Relaxed crystal structures

Zr3Ni2Ge3 (Cmcm), relaxed in r2SCAN:
{"group": "Cmcm", "cell": {"a": 3.929, "b": 10.01, "c": 13.306}, "sites": [["Zr", "4c", 0, 0.1364, 0.25], ["Zr", "8f", 0, 0.4255, 0.1161], ["Ni", "8f", 0, 0.2813, 0.5942], ["Ge", "4c", 0, 0.8447, 0.25], ["Ge", "8f", 0, 0.1178, 0.0412]]}

Zr3CoGe2 (Pnma), relaxed in r2SCAN:
{"group": "Pnma", "cell": {"a": 10.744, "b": 3.907, "c": 10.495}, "sites": [["Zr", "4c", 0.0506, 0.25, 0.1244], ["Zr", "4c", 0.2168, 0.25, 0.8048], ["Zr", "4c", 0.3795, 0.25, 0.0625], ["Co", "4c", 0.1341, 0.25, 0.3603], ["Ge", "4c", 0.3087, 0.25, 0.5047], ["Ge", "4c", 0.4836, 0.25, 0.8117]]}
